Relaxed structures from a DFT study of the reaction O-H* + O-Si(nPr)(OMe)2* → (O)2Si(nPr)(OMe)* + MeOH (later ligand exchange; following O-H* + Si(nPr)(OMe)3 → O-Si(nPr)(OMe)2* + MeOH; the grafted Si is bonded to one O of the surface) on amorphous SiO2 with 4.1 OH per nm²

They can include metastable forms and reference structures, such as a clean host or a free molecule. Learned potentials proposed many of the starting structures, and made any amorphous part.

A slab (C5H24O62Si30), relaxed in r2SCAN+rVV10 with the first 34 atoms held:
121
Lattice="12.0481 0 0 -0.1842 12.0409 0 0 0 27.5" pbc="T T F"
H 6.495 8.504 6
H 1.397 2.37 6.221
H 5.891 4.253 6.189
H 11.44 11.547 6.235
O 0.269 11.591 6.618
O 0.771 2.226 6.933
O 8.161 3.645 7.092
H 10.633 4.226 7.212
Si 6.606 3.958 7.436
Si 6.571 8.685 7.449
Si 0.771 0.764 7.654
O 7.192 10.182 7.743
H 2.94 4.14 7.884
Si 9.444 3.98 8.027
O 5.941 2.668 8.148
O 7.549 7.546 8.092
O 5.076 8.57 8.086
O 2.237 0.405 8.21
O 6.488 5.182 8.481
O 9.145 0.083 8.704
O 11.695 0.874 8.784
O 9.067 5.368 8.81
O 3.884 10.753 8.875
O 9.703 2.679 8.951
Si 7.654 6.183 8.968
Si 7.948 10.878 9
Si 3.326 0.06 9.347
Si 10.2 1.178 9.301
Si 4.285 9.267 9.312
O 8.806 9.659 9.647
O 2.968 8.441 9.835
O 6.863 11.426 10.101
O 5.329 9.28 10.562
O 2.308 11.819 10.685
Si 3.01 4.29 9.331
O 2.987 5.885 9.473
O 4.471 1.166 9.661
Si 5.367 2.516 9.67
O 4.384 3.75 9.987
O 1.806 3.57 10.149
O 7.317 6.418 10.535
Si 2.843 7.023 10.578
O 6.53 2.625 10.811
O 10.349 1.09 10.902
Si 9.201 9.471 11.213
O 1.401 6.808 11.294
O 10.691 9.983 11.495
O 11.73 3.268 11.559
O 4.132 7.028 11.576
Si 1.297 3.303 11.665
O 9 7.957 11.71
Si 7.11 11.487 11.704
O 9.046 3.173 11.785
Si 10.453 2.349 11.926
Si 4.959 8.401 11.91
O 7.958 0.86 12.043
Si 7.609 2.434 12.013
Si 7.653 7.084 11.962
Si 2.011 0.278 12.142
O 8.186 10.361 12.101
O 1.95 1.912 12.228
O 0.336 11.777 12.369
O 6.405 7.998 12.49
O 1.697 4.576 12.625
O 5.867 11.308 12.725
Si 1.177 6.12 12.752
O 3.964 9.253 12.849
Si 11.431 10.565 12.808
O 7.936 6.051 13.166
O 0.246 9.307 13.35
O 2.767 11.619 13.268
O 10.731 1.809 13.412
O 11.716 6.133 13.366
O 7.129 2.762 13.524
O 1.966 7.159 13.738
O 10.367 11.204 13.87
Si 3.375 10.275 13.958
Si 1.179 8.456 14.369
Si 5.964 11.266 14.376
Si 10.324 0.67 14.494
H 8.029 10.404 14.518
Si 8.242 6.463 14.72
O 9.706 7.189 14.739
O 8.767 0.961 14.823
O 6.249 0.716 14.946
Si 7.396 1.85 14.87
H 1.006 3.071 14.942
Si 11.201 6.615 14.851
O 2.291 9.496 14.889
O 7.14 10.248 14.86
O 4.58 10.673 14.938
H 3.219 1.67 14.959
H 7.031 8.331 15.145
O 7.115 7.392 15.374
O 0.15 7.775 15.43
H 2.005 4.403 15.464
H 4.135 3.01 15.647
O 8.358 5.106 15.619
O 11.256 0.743 15.798
C 1.387 3.576 15.838
C 3.494 2.159 15.895
H 9.273 4.905 15.869
O 11.173 5.355 15.863
H 7.53 3.701 16.056
O 7.298 2.759 16.181
H 11.168 1.539 16.359
H 4.091 1.456 16.476
C 2.257 2.611 16.657
Si -0.027 4.277 16.782
H 1.657 1.739 16.936
O 10.963 3.083 17.155
H 2.556 3.09 17.595
H 2.223 5.863 17.756
H 0.851 6.984 17.931
H 9.243 2.41 18.043
C 9.999 3.172 18.218
H 9.516 4.152 18.224
O 0.384 4.973 18.188
C 1.297 6.06 18.306
H 10.492 3.012 19.177
H 1.538 6.181 19.36

A slab (C5H24O62Si30), relaxed in r2SCAN+rVV10 with the first 34 atoms held:
121
Lattice="12.0481 0 0 -0.1842 12.0409 0 0 0 27.5" pbc="T T F"
H 6.495 8.504 6
H 1.397 2.37 6.221
H 5.891 4.253 6.189
H 11.44 11.547 6.235
O 0.269 11.591 6.618
O 0.771 2.226 6.933
O 8.161 3.645 7.092
H 10.633 4.226 7.212
Si 6.606 3.958 7.436
Si 6.571 8.685 7.449
Si 0.771 0.764 7.654
O 7.192 10.182 7.743
H 2.94 4.14 7.884
Si 9.444 3.98 8.027
O 5.941 2.668 8.148
O 7.549 7.546 8.092
O 5.076 8.57 8.086
O 2.237 0.405 8.21
O 6.488 5.182 8.481
O 9.145 0.083 8.704
O 11.695 0.874 8.784
O 9.067 5.368 8.81
O 3.884 10.753 8.875
O 9.703 2.679 8.951
Si 7.654 6.183 8.968
Si 7.948 10.878 9
Si 3.326 0.06 9.347
Si 10.2 1.178 9.301
Si 4.285 9.267 9.312
O 8.806 9.659 9.647
O 2.968 8.441 9.835
O 6.863 11.426 10.101
O 5.329 9.28 10.562
O 2.308 11.819 10.685
Si 3.012 4.292 9.329
O 3.01 5.888 9.459
O 4.472 1.163 9.661
Si 5.366 2.515 9.67
O 4.379 3.744 9.989
O 1.799 3.587 10.147
O 7.32 6.42 10.536
Si 2.851 7.019 10.568
O 6.529 2.629 10.809
O 10.347 1.091 10.903
Si 9.203 9.474 11.213
O 1.404 6.789 11.269
O 10.692 9.989 11.489
O 11.725 3.267 11.561
O 4.134 7.027 11.574
Si 1.292 3.306 11.661
O 9.002 7.961 11.713
Si 7.109 11.487 11.705
O 9.043 3.175 11.789
Si 10.449 2.348 11.929
Si 4.96 8.4 11.909
O 7.955 0.862 12.039
Si 7.605 2.436 12.013
Si 7.657 7.086 11.963
Si 2.013 0.28 12.143
O 8.186 10.363 12.1
O 1.949 1.915 12.217
O 0.34 11.777 12.376
O 6.405 7.994 12.493
O 1.693 4.573 12.629
Si 1.18 6.122 12.734
O 5.869 11.309 12.729
O 3.964 9.256 12.844
Si 11.428 10.568 12.806
O 7.949 6.053 13.166
O 11.719 6.14 13.344
O 2.774 11.627 13.269
O 10.721 1.81 13.418
O 0.231 9.305 13.356
O 7.119 2.762 13.523
O 1.969 7.175 13.704
O 10.358 11.204 13.863
Si 3.375 10.278 13.954
H 3.524 3.213 14.155
Si 1.18 8.457 14.361
Si 5.959 11.268 14.381
Si 10.305 0.665 14.491
H 8.029 10.422 14.543
Si 8.263 6.448 14.722
O 8.743 0.946 14.806
Si 11.226 6.595 14.842
O 9.728 7.165 14.756
O 6.224 0.722 14.949
Si 7.379 1.846 14.868
O 2.287 9.5 14.88
O 7.137 10.254 14.869
O 4.579 10.665 14.939
H 1.062 3.052 14.957
H 4.685 4.148 15.101
C 3.798 3.515 15.168
H 7.036 8.304 15.156
H 2.436 5.175 15.309
O 7.138 7.369 15.392
O 0.17 7.756 15.428
O 8.378 5.083 15.61
H 4.072 2.615 15.722
O 11.216 0.73 15.81
H 9.295 4.831 15.795
O 11.228 5.312 15.823
C 2.649 4.247 15.851
C 1.38 3.387 15.952
H 7.527 3.692 16.058
O 7.3 2.751 16.184
H 11.111 1.526 16.368
H 1.601 2.468 16.508
Si -0.035 4.221 16.78
H 2.953 4.555 16.855
O 10.865 3.085 17.114
H 0.059 7.01 18.019
H 9.26 2.337 18.142
H 9.323 4.102 18.095
O 0.442 4.97 18.134
C 9.927 3.195 18.193
C -0.087 6.166 18.695
H 10.894 6.065 18.915
H 10.454 3.21 19.148
H 0.445 6.359 19.625

A slab (C5H24O62Si30), relaxed in r2SCAN+rVV10 with the first 34 atoms held:
121
Lattice="12.0481 0 0 -0.1842 12.0409 0 0 0 27.5" pbc="T T F"
H 6.495 8.504 6
H 1.397 2.37 6.221
H 5.891 4.253 6.189
H 11.44 11.547 6.235
O 0.269 11.591 6.618
O 0.771 2.226 6.933
O 8.161 3.645 7.092
H 10.633 4.226 7.212
Si 6.606 3.958 7.436
Si 6.571 8.685 7.449
Si 0.771 0.764 7.654
O 7.192 10.182 7.743
H 2.94 4.14 7.884
Si 9.444 3.98 8.027
O 5.941 2.668 8.148
O 7.549 7.546 8.092
O 5.076 8.57 8.086
O 2.237 0.405 8.21
O 6.488 5.182 8.481
O 9.145 0.083 8.704
O 11.695 0.874 8.784
O 9.067 5.368 8.81
O 3.884 10.753 8.875
O 9.703 2.679 8.951
Si 7.654 6.183 8.968
Si 7.948 10.878 9
Si 3.326 0.06 9.347
Si 10.2 1.178 9.301
Si 4.285 9.267 9.312
O 8.806 9.659 9.647
O 2.968 8.441 9.835
O 6.863 11.426 10.101
O 5.329 9.28 10.562
O 2.308 11.819 10.685
Si 3.014 4.292 9.328
O 3.018 5.888 9.454
O 4.473 1.163 9.66
Si 5.366 2.514 9.669
O 4.381 3.743 9.99
O 1.802 3.589 10.149
O 7.322 6.419 10.537
Si 2.854 7.017 10.564
O 6.529 2.626 10.808
O 10.348 1.092 10.903
Si 9.201 9.474 11.213
O 1.404 6.782 11.258
O 10.69 9.991 11.492
O 11.726 3.268 11.557
O 4.134 7.026 11.573
Si 1.293 3.306 11.663
O 9.002 7.961 11.714
Si 7.108 11.489 11.705
O 9.042 3.177 11.784
Si 10.448 2.352 11.926
Si 4.96 8.399 11.909
O 7.957 0.862 12.04
Si 7.606 2.436 12.011
Si 7.657 7.085 11.964
Si 2.012 0.279 12.143
O 8.183 10.362 12.101
O 1.949 1.915 12.219
O 0.339 11.778 12.377
O 6.405 7.993 12.492
O 1.691 4.573 12.632
Si 1.178 6.123 12.725
O 5.867 11.313 12.728
O 3.965 9.256 12.844
Si 11.424 10.571 12.81
O 7.948 6.054 13.17
O 11.714 6.147 13.327
O 2.773 11.625 13.268
O 10.718 1.817 13.416
O 0.223 9.309 13.365
O 7.119 2.764 13.52
O 1.966 7.179 13.691
O 10.354 11.211 13.864
Si 3.374 10.276 13.954
H 3.536 3.262 14.23
Si 1.177 8.455 14.359
Si 5.957 11.272 14.38
Si 10.304 0.673 14.491
H 8.027 10.425 14.531
Si 8.26 6.454 14.726
O 8.744 0.956 14.812
Si 11.225 6.587 14.831
O 9.73 7.164 14.757
O 6.222 0.726 14.949
Si 7.377 1.852 14.868
O 2.286 9.497 14.879
O 7.138 10.26 14.867
O 4.578 10.667 14.938
H 1.112 3.031 15.062
H 4.669 4.297 15.104
C 3.813 3.628 15.221
H 7.043 8.32 15.153
H 2.386 5.234 15.307
O 7.14 7.385 15.39
O 0.173 7.741 15.424
O 8.363 5.095 15.624
O 11.224 0.743 15.804
H 4.139 2.771 15.815
H 9.276 4.832 15.814
O 11.225 5.289 15.792
C 2.642 4.341 15.886
C 1.412 3.435 16.038
H 7.506 3.708 16.042
O 7.291 2.764 16.179
H 11.131 1.551 16.348
H 1.67 2.559 16.644
Si -0.049 4.245 16.808
H 2.942 4.705 16.872
O 10.875 3.087 17.135
H 9.01 3.286 18.015
H 0.145 7.109 18.076
O 0.355 5.046 18.157
C 10.029 3.017 18.291
H 10.722 6.231 18.55
C 11.813 6.252 18.635
H 10.035 1.991 18.656
H 10.4 3.677 19.077
H 0.033 6.361 19.685

A slab (C5H24O62Si30), relaxed in r2SCAN+rVV10 with the first 34 atoms held:
121
Lattice="12.0481 0 0 -0.1842 12.0409 0 0 0 27.5" pbc="T T F"
H 6.495 8.504 6
H 1.397 2.37 6.221
H 5.891 4.253 6.189
H 11.44 11.547 6.236
O 0.269 11.59 6.618
O 0.771 2.226 6.933
O 8.161 3.645 7.092
H 10.634 4.226 7.212
Si 6.606 3.958 7.436
Si 6.571 8.685 7.449
Si 0.771 0.764 7.654
O 7.192 10.182 7.744
H 2.94 4.14 7.884
Si 9.444 3.98 8.027
O 5.941 2.668 8.148
O 7.549 7.546 8.092
O 5.076 8.57 8.086
O 2.237 0.405 8.21
O 6.488 5.182 8.481
O 9.145 0.083 8.704
O 11.695 0.874 8.784
O 9.067 5.368 8.81
O 3.884 10.753 8.875
O 9.703 2.679 8.951
Si 7.654 6.183 8.968
Si 7.948 10.878 9
Si 3.326 0.06 9.346
Si 10.2 1.178 9.301
Si 4.285 9.267 9.312
O 8.806 9.659 9.647
O 2.968 8.441 9.835
O 6.863 11.426 10.101
O 5.329 9.28 10.562
O 2.308 11.819 10.685
Si 3.011 4.29 9.331
O 2.992 5.886 9.471
O 4.47 1.166 9.661
Si 5.367 2.516 9.671
O 4.384 3.749 9.987
O 1.805 3.574 10.149
O 7.317 6.419 10.535
Si 2.846 7.023 10.577
O 6.529 2.626 10.812
O 10.348 1.09 10.902
Si 9.201 9.471 11.213
O 1.404 6.804 11.294
O 10.691 9.983 11.493
O 11.73 3.267 11.559
O 4.133 7.028 11.577
Si 1.297 3.304 11.666
O 9.001 7.957 11.711
Si 7.11 11.486 11.705
O 9.046 3.174 11.781
Si 10.453 2.35 11.925
Si 4.96 8.401 11.91
O 7.957 0.861 12.042
Si 7.61 2.435 12.012
Si 7.654 7.084 11.962
Si 2.01 0.278 12.142
O 8.187 10.362 12.1
O 1.951 1.913 12.226
O 0.335 11.779 12.367
O 6.406 7.998 12.49
O 1.696 4.575 12.628
O 5.868 11.308 12.726
Si 1.177 6.12 12.752
Si 11.432 10.565 12.806
O 3.965 9.252 12.85
O 7.936 6.05 13.165
O 0.249 9.307 13.346
O 2.766 11.618 13.267
O 10.726 1.811 13.412
O 11.716 6.134 13.364
O 7.134 2.763 13.525
O 1.966 7.159 13.737
O 10.369 11.203 13.869
Si 3.374 10.275 13.958
Si 1.179 8.457 14.367
Si 5.962 11.269 14.377
Si 10.324 0.667 14.492
H 8.035 10.431 14.566
Si 8.241 6.465 14.719
O 9.706 7.19 14.739
O 8.765 0.949 14.823
Si 11.2 6.616 14.849
O 6.246 0.72 14.944
Si 7.398 1.848 14.87
H 1.025 3.103 14.945
O 2.292 9.494 14.889
O 7.136 10.251 14.867
O 4.579 10.675 14.938
H 3.191 1.661 14.967
H 7.032 8.336 15.138
O 7.115 7.397 15.37
O 0.148 7.778 15.428
H 2.03 4.41 15.517
O 8.355 5.111 15.622
H 4.137 2.953 15.706
O 11.255 0.742 15.796
C 3.466 2.118 15.921
C 1.393 3.583 15.859
H 9.269 4.91 15.875
O 11.175 5.356 15.861
H 7.534 3.7 16.055
O 7.308 2.757 16.182
H 11.171 1.543 16.352
H 4.032 1.381 16.492
C 2.23 2.587 16.675
Si -0.033 4.279 16.789
H 1.607 1.725 16.932
O 10.955 3.082 17.146
H 2.528 3.044 17.624
H 2.228 5.831 17.875
H 0.856 6.968 17.882
H 9.265 2.367 18.058
C 10.02 3.13 18.237
O 0.355 4.972 18.203
H 9.531 4.105 18.289
C 1.263 6.063 18.338
H 10.541 2.942 19.176
H 1.419 6.236 19.401

A slab (C5H24O62Si30), relaxed in r2SCAN+rVV10 with the first 34 atoms held:
121
Lattice="12.0481 0 0 -0.1842 12.0409 0 0 0 27.5" pbc="T T F"
H 6.495 8.504 6
H 1.397 2.37 6.221
H 5.891 4.253 6.189
H 11.44 11.547 6.235
O 0.269 11.591 6.618
O 0.771 2.226 6.933
O 8.161 3.645 7.092
H 10.633 4.226 7.212
Si 6.606 3.958 7.436
Si 6.571 8.685 7.449
Si 0.771 0.764 7.654
O 7.192 10.182 7.743
H 2.94 4.14 7.884
Si 9.444 3.98 8.027
O 5.941 2.668 8.148
O 7.549 7.546 8.092
O 5.076 8.57 8.086
O 2.237 0.405 8.21
O 6.488 5.182 8.481
O 9.145 0.083 8.704
O 11.695 0.874 8.784
O 9.067 5.368 8.81
O 3.884 10.753 8.875
O 9.703 2.679 8.951
Si 7.654 6.183 8.968
Si 7.948 10.878 9
Si 3.326 0.06 9.347
Si 10.2 1.178 9.301
Si 4.285 9.267 9.312
O 8.806 9.659 9.647
O 2.968 8.441 9.835
O 6.863 11.426 10.101
O 5.329 9.28 10.562
O 2.308 11.819 10.685
Si 3.011 4.29 9.331
O 2.989 5.885 9.473
O 4.47 1.166 9.661
Si 5.367 2.516 9.67
O 4.385 3.75 9.987
O 1.806 3.57 10.148
O 7.316 6.418 10.535
Si 2.844 7.023 10.577
O 6.53 2.625 10.811
O 10.348 1.089 10.902
Si 9.201 9.47 11.213
O 1.402 6.807 11.294
O 10.69 9.982 11.495
O 11.73 3.267 11.557
O 4.132 7.028 11.577
Si 1.298 3.303 11.665
O 9 7.957 11.711
Si 7.109 11.487 11.705
O 9.047 3.174 11.782
Si 10.454 2.349 11.925
Si 4.959 8.401 11.91
O 7.957 0.86 12.044
Si 7.61 2.435 12.012
Si 7.653 7.083 11.962
Si 2.01 0.277 12.142
O 8.186 10.361 12.101
O 1.95 1.912 12.227
O 0.335 11.778 12.368
O 6.406 7.998 12.49
O 1.697 4.576 12.625
O 5.867 11.308 12.725
Si 1.177 6.12 12.752
Si 11.431 10.565 12.807
O 3.965 9.253 12.851
O 7.935 6.05 13.166
O 2.766 11.618 13.268
O 10.73 1.811 13.412
O 11.715 6.132 13.366
O 0.246 9.307 13.35
O 7.132 2.764 13.524
O 1.965 7.159 13.737
O 10.366 11.205 13.869
Si 3.374 10.275 13.959
Si 1.179 8.456 14.369
Si 5.963 11.268 14.375
Si 10.325 0.67 14.493
H 8.031 10.414 14.531
Si 8.24 6.467 14.719
O 9.705 7.191 14.738
O 8.769 0.959 14.825
Si 11.199 6.614 14.85
O 6.25 0.719 14.943
Si 7.398 1.85 14.87
H 1.011 3.08 14.943
O 2.292 9.494 14.89
O 7.139 10.249 14.861
O 4.58 10.676 14.938
H 3.207 1.661 14.962
H 7.033 8.339 15.138
O 7.114 7.4 15.369
O 0.149 7.775 15.429
H 2.007 4.414 15.465
H 4.132 3.006 15.63
O 8.353 5.113 15.622
O 11.26 0.742 15.795
C 1.39 3.586 15.839
C 3.491 2.16 15.891
H 9.267 4.914 15.877
O 11.168 5.355 15.863
H 7.528 3.702 16.055
O 7.301 2.76 16.181
H 11.177 1.541 16.354
H 4.091 1.461 16.474
C 2.26 2.622 16.659
Si -0.027 4.279 16.782
H 1.659 1.755 16.948
O 10.968 3.079 17.15
H 2.568 3.106 17.591
H 2.201 5.891 17.765
H 0.813 6.992 17.937
H 9.262 2.383 18.047
C 10.016 3.145 18.226
O 0.374 4.974 18.191
H 9.529 4.122 18.255
C 1.272 6.075 18.313
H 10.522 2.971 19.175
H 1.508 6.197 19.368

A slab (C4H20O61Si30), relaxed in r2SCAN+rVV10 with the first 34 atoms held:
115
Lattice="12.0481 0 0 -0.1842 12.0409 0 0 0 27.5" pbc="T T F"
H 6.495 8.504 6
H 1.397 2.37 6.221
H 5.891 4.253 6.189
H 11.44 11.547 6.235
O 0.269 11.591 6.618
O 0.771 2.226 6.933
O 8.161 3.645 7.092
H 10.633 4.226 7.212
Si 6.606 3.958 7.436
Si 6.571 8.685 7.449
Si 0.771 0.764 7.654
O 7.192 10.182 7.743
H 2.94 4.14 7.884
Si 9.444 3.98 8.027
O 5.941 2.668 8.148
O 7.549 7.546 8.092
O 5.076 8.57 8.086
O 2.237 0.405 8.21
O 6.488 5.182 8.481
O 9.145 0.083 8.704
O 11.695 0.874 8.784
O 9.067 5.368 8.81
O 3.884 10.753 8.875
O 9.703 2.679 8.951
Si 7.654 6.183 8.968
Si 7.948 10.878 9
Si 3.326 0.06 9.347
Si 10.2 1.178 9.301
Si 4.285 9.267 9.312
O 8.806 9.659 9.647
O 2.968 8.441 9.835
O 6.863 11.426 10.101
O 5.329 9.28 10.562
O 2.308 11.819 10.685
Si 2.995 4.303 9.339
O 2.972 5.896 9.5
O 4.472 1.166 9.663
Si 5.362 2.522 9.669
O 4.369 3.747 9.985
O 1.783 3.614 10.176
O 7.311 6.431 10.528
Si 2.837 7.036 10.607
O 6.533 2.648 10.804
O 10.361 1.089 10.899
Si 9.22 9.473 11.203
O 1.413 6.826 11.364
O 10.72 9.986 11.423
O 11.732 3.261 11.631
O 4.136 7.043 11.595
Si 1.3 3.334 11.7
O 9.013 7.96 11.704
Si 7.126 11.485 11.704
O 9.063 3.164 11.812
Si 4.975 8.409 11.919
O 7.97 0.866 12
Si 10.46 2.319 11.955
Si 7.615 2.435 12
Si 7.671 7.081 11.953
Si 2.032 0.313 12.137
O 8.213 10.367 12.097
O 1.986 1.946 12.228
O 0.348 11.831 12.353
O 6.42 7.98 12.507
O 1.682 4.6 12.681
Si 11.484 10.564 12.723
Si 1.189 6.154 12.835
O 5.909 11.312 12.753
O 3.989 9.282 12.851
O 7.985 5.993 13.104
O 0.384 9.333 13.175
O 2.809 11.674 13.253
O 10.724 1.719 13.422
O 7.12 2.736 13.514
O 11.743 6.18 13.499
O 1.987 7.197 13.811
O 10.395 11.112 13.809
Si 3.408 10.329 13.945
Si 1.219 8.554 14.328
Si 5.995 11.258 14.408
Si 10.286 0.55 14.459
H 0.154 3.754 14.499
H 8.018 10.293 14.516
O 9.664 7.316 14.646
O 8.722 0.845 14.733
Si 8.381 6.301 14.651
Si 7.408 1.807 14.842
Si 11.188 6.842 14.91
O 2.305 9.591 14.876
O 7.139 10.218 14.903
O 6.231 0.717 14.983
O 4.598 10.686 14.95
H 6.939 7.863 15.349
H 0.597 2.304 15.415
O 8.854 4.916 15.38
O 0.098 8.059 15.382
C 0.205 3.315 15.493
O 7.162 6.934 15.49
O 11.119 0.531 15.837
H 7.614 3.671 15.963
O 7.419 2.742 16.149
O 10.932 3.23 16.071
H 0.859 3.915 16.125
O 11.181 5.795 16.136
H 10.983 1.336 16.359
Si 10.108 4.6 16.433
H 9.269 7.283 17.531
H 7.554 5.479 17.867
C 9.463 4.497 18.15
H 9.049 3.489 18.263
C 8.413 5.548 18.54
C 8.952 6.973 18.53
H 10.324 4.548 18.828
H 8.19 7.682 18.857
H 9.815 7.072 19.192
H 8.036 5.311 19.538

A slab (C4H20O61Si30), relaxed in r2SCAN+rVV10 with the first 34 atoms held:
115
Lattice="12.0481 0 0 -0.1842 12.0409 0 0 0 27.5" pbc="T T F"
H 6.495 8.504 6
H 1.397 2.37 6.221
H 5.891 4.253 6.189
H 11.44 11.547 6.235
O 0.269 11.591 6.618
O 0.771 2.226 6.933
O 8.161 3.645 7.092
H 10.633 4.226 7.212
Si 6.606 3.958 7.436
Si 6.571 8.685 7.449
Si 0.771 0.764 7.654
O 7.192 10.182 7.743
H 2.94 4.14 7.884
Si 9.444 3.98 8.027
O 5.941 2.668 8.148
O 7.549 7.546 8.092
O 5.076 8.57 8.086
O 2.237 0.405 8.21
O 6.488 5.182 8.481
O 9.145 0.083 8.704
O 11.695 0.874 8.784
O 9.067 5.368 8.81
O 3.884 10.753 8.875
O 9.703 2.679 8.951
Si 7.654 6.183 8.968
Si 7.948 10.878 9
Si 3.326 0.06 9.347
Si 10.2 1.178 9.301
Si 4.285 9.267 9.312
O 8.806 9.659 9.647
O 2.968 8.441 9.835
O 6.863 11.426 10.101
O 5.329 9.28 10.562
O 2.308 11.819 10.685
Si 2.995 4.302 9.339
O 2.969 5.895 9.501
O 4.472 1.167 9.663
Si 5.362 2.522 9.67
O 4.369 3.748 9.984
O 1.783 3.611 10.175
O 7.31 6.434 10.527
Si 2.837 7.037 10.608
O 6.532 2.649 10.806
O 10.362 1.088 10.899
Si 9.22 9.473 11.203
O 1.413 6.827 11.367
O 10.721 9.984 11.423
O 11.733 3.26 11.634
O 4.135 7.043 11.595
Si 1.301 3.332 11.699
O 9.013 7.96 11.705
Si 7.126 11.485 11.704
O 9.064 3.164 11.813
Si 4.975 8.409 11.919
O 7.969 0.866 12.001
Si 10.46 2.318 11.955
Si 7.615 2.436 12.002
Si 7.669 7.083 11.953
Si 2.032 0.312 12.137
O 8.213 10.367 12.097
O 1.985 1.945 12.229
O 0.348 11.828 12.354
O 6.419 7.981 12.509
O 1.686 4.599 12.679
Si 11.484 10.561 12.724
Si 1.191 6.153 12.836
O 5.908 11.31 12.753
O 3.988 9.281 12.852
O 7.981 5.991 13.1
O 0.383 9.329 13.175
O 2.81 11.674 13.254
O 10.724 1.715 13.421
O 7.122 2.736 13.517
O 11.747 6.174 13.505
O 1.989 7.195 13.813
O 10.395 11.108 13.809
Si 3.408 10.329 13.946
Si 1.219 8.553 14.328
Si 5.996 11.258 14.408
Si 10.288 0.546 14.459
H 0.146 3.739 14.466
H 8.017 10.288 14.508
Si 8.392 6.278 14.646
O 9.666 7.304 14.646
O 8.724 0.843 14.737
Si 7.411 1.805 14.844
Si 11.191 6.839 14.914
O 2.306 9.591 14.877
O 7.141 10.219 14.903
O 6.232 0.717 14.981
O 4.599 10.685 14.95
O 8.88 4.885 15.345
H 0.609 2.3 15.39
H 6.934 7.806 15.383
O 0.1 8.057 15.384
C 0.21 3.308 15.462
O 7.18 6.883 15.518
O 11.126 0.527 15.834
H 7.604 3.668 15.967
O 10.944 3.221 16.053
H 0.868 3.92 16.081
O 11.185 5.794 16.144
O 7.423 2.737 16.153
H 10.997 1.333 16.356
Si 10.118 4.587 16.418
C 9.459 4.559 18.135
H 8.654 5.301 18.187
H 8.978 3.587 18.296
H 0.181 3.816 18.381
H 10.931 5.823 19.091
C 10.5 4.828 19.234
C 11.616 3.792 19.284
H 11.21 2.782 19.379
H 0.23 3.969 20.132
H 9.987 4.853 20.2

A slab (C4H20O61Si30), relaxed in r2SCAN+rVV10 with the first 34 atoms held:
115
Lattice="12.0481 0 0 -0.1842 12.0409 0 0 0 27.5" pbc="T T F"
H 6.495 8.504 6
H 1.397 2.37 6.221
H 5.891 4.253 6.189
H 11.44 11.547 6.235
O 0.269 11.591 6.618
O 0.771 2.226 6.933
O 8.161 3.645 7.092
H 10.633 4.226 7.212
Si 6.606 3.958 7.436
Si 6.571 8.685 7.449
Si 0.771 0.764 7.654
O 7.192 10.182 7.743
H 2.94 4.14 7.884
Si 9.444 3.98 8.027
O 5.941 2.668 8.148
O 7.549 7.546 8.092
O 5.076 8.57 8.086
O 2.237 0.405 8.21
O 6.488 5.182 8.481
O 9.145 0.083 8.704
O 11.695 0.874 8.784
O 9.067 5.368 8.81
O 3.884 10.753 8.875
O 9.703 2.679 8.951
Si 7.654 6.183 8.968
Si 7.948 10.878 9
Si 3.326 0.06 9.347
Si 10.2 1.178 9.301
Si 4.285 9.267 9.312
O 8.806 9.659 9.647
O 2.968 8.441 9.835
O 6.863 11.426 10.101
O 5.329 9.28 10.562
O 2.308 11.819 10.685
Si 3.004 4.301 9.337
O 2.986 5.894 9.497
O 4.472 1.164 9.661
Si 5.364 2.517 9.667
O 4.375 3.745 9.988
O 1.789 3.61 10.164
O 7.305 6.455 10.516
Si 2.839 7.036 10.6
O 6.54 2.63 10.794
O 10.349 1.087 10.901
Si 9.197 9.472 11.209
O 1.403 6.835 11.334
O 10.692 9.998 11.426
O 11.733 3.259 11.607
O 4.128 7.045 11.6
Si 1.299 3.333 11.685
O 9.009 7.96 11.734
Si 7.103 11.494 11.705
O 9.063 3.163 11.789
Si 4.982 8.403 11.926
Si 10.461 2.325 11.951
Si 7.616 2.444 11.999
Si 7.679 7.058 11.956
Si 2.01 0.312 12.131
O 7.955 0.867 12.054
O 8.167 10.35 12.095
O 1.985 1.949 12.223
O 0.312 11.86 12.333
O 6.414 7.926 12.531
O 1.674 4.613 12.655
Si 11.432 10.61 12.725
O 5.86 11.33 12.722
Si 1.159 6.163 12.798
O 4.01 9.27 12.88
O 8.015 5.879 13.007
O 0.338 9.394 13.206
O 2.762 11.646 13.251
O 10.729 1.752 13.427
O 11.7 6.189 13.424
O 7.116 2.817 13.494
O 1.931 7.21 13.792
O 10.302 11.168 13.761
Si 3.392 10.321 13.956
Si 1.162 8.564 14.326
H 7.948 10.268 14.343
Si 5.968 11.324 14.38
Si 10.265 0.596 14.473
H 0.506 3.521 14.476
Si 8.552 5.806 14.53
O 8.747 1.029 14.841
Si 7.379 1.915 14.849
O 9.597 7.051 14.75
O 6.218 0.797 14.911
O 9.373 4.458 14.935
Si 11.189 6.749 14.896
O 2.292 9.561 14.88
O 7.154 10.353 14.88
O 4.574 10.75 14.945
O 0.016 8.039 15.347
H 1.017 2.111 15.422
H 6.594 6.473 15.437
C 0.617 3.121 15.481
O 7.296 5.83 15.566
O 11.168 0.462 15.796
H 7.138 3.802 16.023
O 7.271 2.855 16.149
O 11.39 3.05 16.139
H 1.296 3.757 16.052
O 11.387 5.643 16.056
Si 10.403 4.343 16.24
H 11.199 1.285 16.311
H 8.627 4.971 17.749
C 9.52 4.347 17.855
H 9.148 3.335 18.046
H 0.261 4.016 18.496
H 10.685 5.875 18.852
C 10.369 4.844 19.037
C 11.593 3.981 19.32
H 11.311 2.936 19.465
H 9.735 4.873 19.928
H 0.061 4.318 20.219
